Relaxed crystal structures

ThTaN3 (Pm-3m), relaxed in r2SCAN:
{"group": "Pm-3m", "cell": {"a": 4.044}, "sites": [["Th", "1a", 0, 0, 0], ["Ta", "1b", 0.5, 0.5, 0.5], ["N", "3c", 0, 0.5, 0.5]]}

MgWN2 (P-6m2), relaxed in r2SCAN:
{"group": "P-6m2", "cell": {"a": 2.903, "c": 10.719}, "sites": [["W", "1c", "1/3", "2/3", 0], ["W", "1f", "2/3", "1/3", 0.5], ["Mg", "2i", "2/3", "1/3", 0.2461], ["N", "2g", 0, 0, 0.1212], ["N", "2h", "1/3", "2/3", 0.3775]]}

MgMoN2 (P-6m2), relaxed in r2SCAN:
{"group": "P-6m2", "cell": {"a": 2.903, "c": 10.674}, "sites": [["Mo", "1c", "1/3", "2/3", 0], ["Mo", "1f", "2/3", "1/3", 0.5], ["Mg", "2i", "2/3", "1/3", 0.2462], ["N", "2g", 0, 0, 0.121], ["N", "2h", "1/3", "2/3", 0.3778]]}

MgMoN2 (R3m), relaxed in r2SCAN:
{"group": "R3m", "cell": {"a": 2.907, "c": 47.585}, "sites": [["Mo", "3a", 0, 0, 0.6667], ["Mo", "3a", 0, 0, 0.1106], ["Mo", "3a", 0, 0, 0.8879], ["Mg", "3a", 0, 0, 0.3885], ["Mg", "3a", 0, 0, 0.4991], ["Mg", "3a", 0, 0, 0.6096], ["N", "3a", 0, 0, 0.0271], ["N", "3a", 0, 0, 0.9726], ["N", "3a", 0, 0, 0.7502], ["N", "3a", 0, 0, 0.8044], ["N", "3a", 0, 0, 0.1942], ["N", "3a", 0, 0, 0.2484]]}

MgWN2 (P-6m2), relaxed in r2SCAN:
{"group": "P-6m2", "cell": {"a": 2.905, "c": 32.004}, "sites": [["W", "1a", 0, 0, 0], ["W", "2h", "1/3", "2/3", 0.1651], ["W", "2i", "2/3", "1/3", 0.3326], ["W", "1b", 0, 0, 0.5], ["Mg", "2i", "2/3", "1/3", 0.0826], ["Mg", "2i", "2/3", "1/3", 0.2475], ["Mg", "2g", 0, 0, 0.415], ["N", "2h", "1/3", "2/3", 0.0406], ["N", "2g", 0, 0, 0.1246], ["N", "2g", 0, 0, 0.2057], ["N", "2h", "1/3", "2/3", 0.2915], ["N", "2h", "1/3", "2/3", 0.3731], ["N", "2i", "2/3", "1/3", 0.459]]}

MgWN2 (P-6m2), relaxed in r2SCAN:
{"group": "P-6m2", "cell": {"a": 2.906, "c": 21.284}, "sites": [["W", "1c", "1/3", "2/3", 0], ["W", "2i", "2/3", "1/3", 0.2518], ["W", "1d", "1/3", "2/3", 0.5], ["Mg", "2i", "2/3", "1/3", 0.1239], ["Mg", "2g", 0, 0, 0.3759], ["N", "2g", 0, 0, 0.061], ["N", "2h", "1/3", "2/3", 0.19], ["N", "2h", "1/3", "2/3", 0.3127], ["N", "2i", "2/3", "1/3", 0.439]]}
